Relaxed structures from a DFT study of SiMeCl3 adsorbed on bare Co(0001)

They can include metastable forms and reference structures, such as a clean host or a free molecule. Learned potentials proposed many of the starting structures, and made any amorphous part.

A slab (CCl3Co64H3Si, net moment 115.4 μB), relaxed in r2SCAN+rVV10 with the first 32 atoms held:
72
Lattice="9.8533 0 0 -4.9267 8.5332 0 0 0 27" pbc="T T F"
Co 0 1.422 5
Co 2.463 1.422 5
Co 4.927 1.422 5
Co 7.39 1.422 5
Co -1.232 3.555 5
Co 1.232 3.555 5
Co 3.695 3.555 5
Co 6.158 3.555 5
Co -2.463 5.689 5
Co 0 5.689 5
Co 2.463 5.689 5
Co 4.927 5.689 5
Co -3.695 7.822 5
Co -1.232 7.822 5
Co 1.232 7.822 5
Co 3.695 7.822 5
Co 1.232 0.711 7.001
Co 3.695 0.711 7.001
Co 6.158 0.711 7.001
Co 8.622 0.711 7.001
Co 0 2.844 7.001
Co 2.463 2.844 7.001
Co 4.927 2.844 7.001
Co 7.39 2.844 7.001
Co -1.232 4.978 7.001
Co 1.232 4.978 7.001
Co 3.695 4.978 7.001
Co 6.158 4.978 7.001
Co -2.463 7.111 7.001
Co 0 7.111 7.001
Co 2.463 7.111 7.001
Co 4.927 7.111 7.001
Co -0.049 1.444 9.071
Co 2.424 1.446 9.051
Co 4.886 1.446 9.059
Co 7.356 1.44 9.071
Co -1.272 3.582 9.056
Co 1.191 3.579 9.056
Co 3.654 3.579 9.059
Co 6.115 3.578 9.051
Co -2.502 5.712 9.057
Co -0.041 5.713 9.061
Co 2.421 5.713 9.055
Co 4.884 5.721 9.073
Co -3.742 7.84 9.072
Co -1.273 7.846 9.057
Co 1.191 7.844 9.056
Co 3.664 7.851 9.094
Co 1.21 0.739 10.966
Co 3.659 0.732 10.985
Co 6.11 0.731 10.978
Co 8.581 0.745 11.046
Co -0.028 2.876 10.979
Co 2.429 2.863 10.985
Co 4.89 2.863 10.989
Co 7.35 2.876 10.973
Co -1.264 4.999 10.986
Co 1.196 4.997 10.987
Co 3.654 4.985 10.979
Co 6.131 4.987 10.973
Co -2.485 7.13 10.979
Co -0.035 7.13 10.987
Co 2.416 7.123 10.98
Co 4.901 7.119 11.048
H 1.803 1.086 13.592
Cl 8.273 1.043 13.885
Cl 5.002 6.719 13.884
C 1.541 0.942 14.647
Si 9.815 0.028 14.792
H 2.345 0.384 15.13
H 1.452 1.923 15.118
Cl 4.369 8.26 16.737

A slab (CCl3Co64H3Si, net moment 115.5 μB), relaxed in r2SCAN+rVV10 with the first 32 atoms held:
72
Lattice="9.8533 0 0 -4.9267 8.5332 0 0 0 27" pbc="T T F"
Co 0 1.422 5
Co 2.463 1.422 5
Co 4.927 1.422 5
Co 7.39 1.422 5
Co -1.232 3.555 5
Co 1.232 3.555 5
Co 3.695 3.555 5
Co 6.158 3.555 5
Co -2.463 5.689 5
Co 0 5.689 5
Co 2.463 5.689 5
Co 4.927 5.689 5
Co -3.695 7.822 5
Co -1.232 7.822 5
Co 1.232 7.822 5
Co 3.695 7.822 5
Co 1.232 0.711 7.001
Co 3.695 0.711 7.001
Co 6.158 0.711 7.001
Co 8.622 0.711 7.001
Co 0 2.844 7.001
Co 2.463 2.844 7.001
Co 4.927 2.844 7.001
Co 7.39 2.844 7.001
Co -1.232 4.978 7.001
Co 1.232 4.978 7.001
Co 3.695 4.978 7.001
Co 6.158 4.978 7.001
Co -2.463 7.111 7.001
Co 0 7.111 7.001
Co 2.463 7.111 7.001
Co 4.927 7.111 7.001
Co 7.362 1.443 9.034
Co -0.032 1.45 9.044
Co 6.121 3.566 9.043
Co -2.491 5.7 9.045
Co -3.723 7.843 9.039
Co -1.256 7.849 9.045
Co 1.195 7.834 9.042
Co 3.663 7.844 9.049
Co 4.895 1.447 9.066
Co 2.43 1.456 9.083
Co -1.25 3.581 9.053
Co 1.221 3.582 9.103
Co 3.662 3.581 9.127
Co -0.033 5.702 9.1
Co 2.417 5.691 9.091
Co 4.877 5.705 9.061
Co 6.17 0.71 10.944
Co 6.128 4.972 10.938
Co -2.506 7.136 10.942
Co 1.175 0.722 10.966
Co 3.66 0.713 10.987
Co 8.596 0.74 10.969
Co -0.014 2.844 10.986
Co 4.939 2.837 11.033
Co 7.379 2.857 10.95
Co -1.309 4.969 11.029
Co 4.907 7.148 10.965
Co -0.031 7.171 11.001
Co 2.443 7.155 10.963
Co 3.7 5.049 11.069
Co 2.449 2.847 11.177
Co 1.204 4.996 11.155
Cl -0.291 5.881 12.897
Cl 3.844 1.883 12.96
Si 2.338 4.296 12.957
Cl 4.144 5.321 13.606
H 0.694 3.304 14.49
C 1.624 3.86 14.62
H 2.34 3.254 15.178
H 1.422 4.77 15.187

A slab (CCl3Co64H3Si, net moment 115.3 μB), relaxed in r2SCAN+rVV10 with the first 32 atoms held:
72
Lattice="9.8533 0 0 -4.9267 8.5332 0 0 0 27" pbc="T T F"
Co 0 1.422 5
Co 2.463 1.422 5
Co 4.927 1.422 5
Co 7.39 1.422 5
Co -1.232 3.555 5
Co 1.232 3.555 5
Co 3.695 3.555 5
Co 6.158 3.555 5
Co -2.463 5.689 5
Co 0 5.689 5
Co 2.463 5.689 5
Co 4.927 5.689 5
Co -3.695 7.822 5
Co -1.232 7.822 5
Co 1.232 7.822 5
Co 3.695 7.822 5
Co 1.232 0.711 7.001
Co 3.695 0.711 7.001
Co 6.158 0.711 7.001
Co 8.622 0.711 7.001
Co 0 2.844 7.001
Co 2.463 2.844 7.001
Co 4.927 2.844 7.001
Co 7.39 2.844 7.001
Co -1.232 4.978 7.001
Co 1.232 4.978 7.001
Co 3.695 4.978 7.001
Co 6.158 4.978 7.001
Co -2.463 7.111 7.001
Co 0 7.111 7.001
Co 2.463 7.111 7.001
Co 4.927 7.111 7.001
Co -1.262 3.577 9.037
Co 1.191 3.579 9.038
Co 3.645 3.58 9.044
Co -0.037 5.721 9.046
Co 4.897 5.694 9.048
Co -0.049 1.436 9.055
Co 2.431 1.446 9.055
Co 4.886 1.431 9.057
Co 7.348 1.438 9.076
Co 6.123 3.584 9.057
Co -2.511 5.728 9.097
Co 2.432 5.727 9.064
Co -3.713 7.842 9.051
Co -1.273 7.846 9.113
Co 1.189 7.837 9.101
Co 3.652 7.851 9.072
Co 4.881 2.856 10.939
Co 7.375 2.882 10.944
Co 4.889 7.104 10.942
Co 1.181 0.739 10.958
Co 3.658 0.764 11.048
Co 6.132 0.754 11.021
Co -0.014 2.856 10.964
Co 2.427 2.867 10.967
Co -1.244 4.972 10.955
Co 1.21 4.998 10.96
Co 3.64 5.007 10.982
Co -0.031 7.075 11.031
Co 8.608 0.724 11.056
Co 6.126 4.95 11.065
Co 2.441 7.141 11.073
Co -2.539 7.115 11.159
Cl 7.32 0.107 12.913
Si 5.789 6.593 12.863
Cl -1.128 7.903 12.908
Cl 5.988 4.567 13.639
H 0.735 0.078 14.253
C -4.199 7.54 14.459
H 4.713 7.277 14.948
H -3.377 7.287 15.131

A slab (CCl3Co64H3Si, net moment 103.7 μB), relaxed in rev-vdW-DF2 with the first 32 atoms held:
72
Lattice="9.8918 0 0 -4.9459 8.5665 0 0 0 27.1053" pbc="T T F"
Co 0 1.428 5.019
Co 2.473 1.428 5.019
Co 4.946 1.428 5.019
Co 7.419 1.428 5.019
Co -1.237 3.569 5.019
Co 1.237 3.569 5.019
Co 3.709 3.569 5.019
Co 6.182 3.569 5.019
Co -2.473 5.711 5.019
Co 0 5.711 5.019
Co 2.473 5.711 5.019
Co 4.946 5.711 5.019
Co -3.709 7.853 5.019
Co -1.237 7.853 5.019
Co 1.237 7.853 5.019
Co 3.709 7.853 5.019
Co 1.237 0.714 7.028
Co 3.709 0.714 7.028
Co 6.182 0.714 7.028
Co 8.656 0.714 7.028
Co 0 2.855 7.028
Co 2.473 2.855 7.028
Co 4.946 2.855 7.028
Co 7.419 2.855 7.028
Co -1.237 4.997 7.028
Co 1.237 4.997 7.028
Co 3.709 4.997 7.028
Co 6.182 4.997 7.028
Co -2.473 7.139 7.028
Co 0 7.139 7.028
Co 2.473 7.139 7.028
Co 4.946 7.139 7.028
Co 0.005 1.42 9.072
Co 2.485 1.422 9.063
Co 4.957 1.422 9.069
Co 7.432 1.417 9.073
Co -1.226 3.564 9.065
Co 1.247 3.563 9.067
Co 3.721 3.563 9.068
Co 6.191 3.562 9.065
Co -2.461 5.704 9.064
Co 0.011 5.705 9.068
Co 2.483 5.705 9.066
Co 4.955 5.711 9.075
Co -3.704 7.842 9.075
Co -1.226 7.847 9.067
Co 1.248 7.846 9.067
Co 3.727 7.848 9.09
Co 1.255 0.717 10.995
Co 3.716 0.71 11.013
Co 6.18 0.709 11.008
Co 8.659 0.721 11.043
Co 2.48 2.85 11.013
Co 4.952 2.85 11.015
Co 0.012 2.859 11.007
Co 7.422 2.859 11.003
Co -1.227 4.993 11.013
Co 1.243 4.992 11.014
Co 3.711 4.982 11.004
Co 6.196 4.982 11.001
Co -2.454 7.134 11.006
Co 0.006 7.134 11.015
Co 2.468 7.128 11.006
Co 4.959 7.127 11.057
H 1.861 1.053 13.689
Cl 5.038 6.719 13.917
Cl 8.367 1.053 14.033
C 1.621 0.876 14.751
Si -4.929 8.547 14.894
H 2.428 0.279 15.2
H 1.558 1.846 15.265
Cl 4.464 8.181 16.849

A slab (CCl3Co64H3Si, net moment 105.9 μB), relaxed in vdW-DF2 with the first 32 atoms held:
72
Lattice="10.2031 0 0 -5.1016 8.8362 0 0 0 27.9585" pbc="T T F"
Co 0 1.472 5.178
Co 2.55 1.472 5.178
Co 5.102 1.472 5.178
Co 7.652 1.472 5.178
Co -1.276 3.681 5.178
Co 1.276 3.681 5.178
Co 3.826 3.681 5.178
Co 6.377 3.681 5.178
Co -2.55 5.891 5.178
Co 0 5.891 5.178
Co 2.55 5.891 5.178
Co 5.102 5.891 5.178
Co -3.826 8.1 5.178
Co -1.276 8.1 5.178
Co 1.276 8.1 5.178
Co 3.826 8.1 5.178
Co 1.276 0.736 7.249
Co 3.826 0.736 7.249
Co 6.377 0.736 7.249
Co 8.928 0.736 7.249
Co 0 2.945 7.249
Co 2.55 2.945 7.249
Co 5.102 2.945 7.249
Co 7.652 2.945 7.249
Co -1.276 5.155 7.249
Co 1.276 5.155 7.249
Co 3.826 5.155 7.249
Co 6.377 5.155 7.249
Co -2.55 7.363 7.249
Co 0 7.363 7.249
Co 2.55 7.363 7.249
Co 5.102 7.363 7.249
Co 0.011 1.465 9.358
Co 2.565 1.466 9.356
Co 5.115 1.465 9.36
Co 7.666 1.464 9.36
Co -1.262 3.675 9.358
Co 1.289 3.674 9.359
Co 3.84 3.674 9.36
Co 6.389 3.674 9.359
Co -2.537 5.883 9.358
Co 0.013 5.883 9.36
Co 2.564 5.883 9.358
Co 5.114 5.884 9.361
Co -3.814 8.09 9.359
Co -1.262 8.092 9.359
Co 1.288 8.092 9.359
Co 3.841 8.093 9.365
Co 1.291 0.734 11.348
Co 3.835 0.731 11.361
Co 6.383 0.731 11.358
Co 8.937 0.735 11.367
Co 0.013 2.942 11.357
Co 2.561 2.939 11.361
Co 5.111 2.939 11.363
Co 7.661 2.943 11.356
Co -1.265 5.149 11.361
Co 1.285 5.148 11.362
Co 3.834 5.144 11.358
Co 6.389 5.145 11.357
Co -2.537 7.358 11.358
Co 0.009 7.358 11.362
Co 2.556 7.355 11.357
Co 5.114 7.355 11.369
H 1.789 1.042 14.305
Cl 8.624 1.085 14.882
Cl 5.167 6.982 14.883
C 1.628 0.952 15.382
Si 0.03 0.056 15.716
H 2.465 0.402 15.817
H 1.595 1.953 15.817
Cl 4.79 8.703 17.752

The free adsorbate (CCl3H3Si), relaxed in rev-vdW-DF2:
8
CCl3H3Si
Si 0.503 0.477 0.385
C -0.67 -0.635 -0.511
H -0.459 -1.684 -0.262
H -0.562 -0.498 -1.596
H -1.704 -0.401 -0.224
Cl 0.323 0.235 2.416
Cl 0.124 2.445 -0.065
Cl 2.444 0.06 -0.143

The free adsorbate (CCl3H3Si), relaxed in vdW-DF2:
8
CCl3H3Si
Si 0.507 0.48 0.388
C -0.675 -0.64 -0.516
H -0.463 -1.682 -0.273
H -0.572 -0.5 -1.593
H -1.703 -0.413 -0.227
Cl 0.319 0.235 2.44
Cl 0.121 2.468 -0.073
Cl 2.466 0.052 -0.147

A slab (CCl3Co64H3Si, net moment 103.3 μB), relaxed in rev-vdW-DF2 with the first 32 atoms held:
72
Lattice="9.8918 0 0 -4.9459 8.5665 0 0 0 27.1053" pbc="T T F"
Co 0 1.428 5.019
Co 2.473 1.428 5.019
Co 4.946 1.428 5.019
Co 7.419 1.428 5.019
Co -1.237 3.569 5.019
Co 1.237 3.569 5.019
Co 3.709 3.569 5.019
Co 6.182 3.569 5.019
Co -2.473 5.711 5.019
Co 0 5.711 5.019
Co 2.473 5.711 5.019
Co 4.946 5.711 5.019
Co -3.709 7.853 5.019
Co -1.237 7.853 5.019
Co 1.237 7.853 5.019
Co 3.709 7.853 5.019
Co 1.237 0.714 7.028
Co 3.709 0.714 7.028
Co 6.182 0.714 7.028
Co 8.656 0.714 7.028
Co 0 2.855 7.028
Co 2.473 2.855 7.028
Co 4.946 2.855 7.028
Co 7.419 2.855 7.028
Co -1.237 4.997 7.028
Co 1.237 4.997 7.028
Co 3.709 4.997 7.028
Co 6.182 4.997 7.028
Co -2.473 7.139 7.028
Co 0 7.139 7.028
Co 2.473 7.139 7.028
Co 4.946 7.139 7.028
Co -0.001 1.419 9.057
Co 2.484 1.422 9.064
Co 4.946 1.415 9.071
Co 7.422 1.418 9.076
Co -1.227 3.567 9.05
Co 1.241 3.564 9.053
Co 3.706 3.563 9.057
Co 6.188 3.57 9.06
Co -2.479 5.723 9.102
Co 0.007 5.71 9.054
Co 2.481 5.716 9.067
Co 4.956 5.689 9.052
Co -3.689 7.844 9.067
Co -1.235 7.849 9.085
Co 1.239 7.845 9.09
Co 3.705 7.854 9.053
Co 4.927 7.115 10.949
Co 1.222 0.72 10.989
Co 6.189 0.743 11.025
Co 8.685 0.72 11.047
Co 0.014 2.857 10.995
Co 2.467 2.857 10.998
Co 4.934 2.857 10.978
Co 7.436 2.868 10.977
Co -1.215 4.97 10.983
Co 1.246 4.987 10.992
Co 3.699 4.993 11.001
Co 0.005 7.093 11.022
Co 3.7 0.744 11.053
Co 6.186 4.957 11.065
Co 2.482 7.125 11.055
Co -2.494 7.14 11.172
Cl 7.415 0.062 12.888
Si 5.868 6.721 12.869
Cl -1.085 7.899 12.898
Cl 6.12 4.68 13.635
H 0.778 0.178 14.279
C -4.15 7.665 14.484
H 4.804 7.382 14.988
H -3.306 7.423 15.145

A slab (CCl3Co64H3Si, net moment 105.3 μB), relaxed in vdW-DF2 with the first 32 atoms held:
72
Lattice="10.2031 0 0 -5.1016 8.8362 0 0 0 27.9585" pbc="T T F"
Co 0 1.472 5.178
Co 2.55 1.472 5.178
Co 5.102 1.472 5.178
Co 7.652 1.472 5.178
Co -1.276 3.681 5.178
Co 1.276 3.681 5.178
Co 3.826 3.681 5.178
Co 6.377 3.681 5.178
Co -2.55 5.891 5.178
Co 0 5.891 5.178
Co 2.55 5.891 5.178
Co 5.102 5.891 5.178
Co -3.826 8.1 5.178
Co -1.276 8.1 5.178
Co 1.276 8.1 5.178
Co 3.826 8.1 5.178
Co 1.276 0.736 7.249
Co 3.826 0.736 7.249
Co 6.377 0.736 7.249
Co 8.928 0.736 7.249
Co 0 2.945 7.249
Co 2.55 2.945 7.249
Co 5.102 2.945 7.249
Co 7.652 2.945 7.249
Co -1.276 5.155 7.249
Co 1.276 5.155 7.249
Co 3.826 5.155 7.249
Co 6.377 5.155 7.249
Co -2.55 7.363 7.249
Co 0 7.363 7.249
Co 2.55 7.363 7.249
Co 5.102 7.363 7.249
Co -0.001 1.46 9.339
Co 2.569 1.462 9.35
Co -1.262 3.675 9.331
Co 1.283 3.672 9.336
Co 3.826 3.67 9.339
Co 6.386 3.676 9.339
Co 0.01 5.89 9.341
Co 5.108 5.874 9.335
Co 5.105 1.453 9.363
Co 7.66 1.456 9.367
Co -2.548 5.909 9.386
Co 2.561 5.895 9.355
Co -3.802 8.082 9.362
Co -1.273 8.092 9.392
Co 1.28 8.088 9.39
Co 3.835 8.094 9.362
Co 1.261 0.748 11.313
Co 0.017 2.947 11.334
Co 2.548 2.944 11.339
Co 5.094 2.948 11.318
Co 7.667 2.97 11.313
Co -1.256 5.119 11.322
Co 1.285 5.142 11.332
Co 3.814 5.141 11.334
Co 5.101 7.316 11.339
Co 8.968 0.745 11.397
Co 3.82 0.774 11.407
Co 6.391 0.774 11.375
Co 6.382 5.117 11.365
Co 0.002 7.303 11.375
Co 2.568 7.341 11.407
Co -2.6 7.343 11.575
Cl 7.657 0.091 13.346
Si 6.025 6.998 13.354
Cl -1.07 8.167 13.37
Cl 6.19 5.064 14.335
H 0.843 0.359 14.536
C -4.296 8.152 14.854
H 4.957 7.972 15.364
H -3.48 7.951 15.552
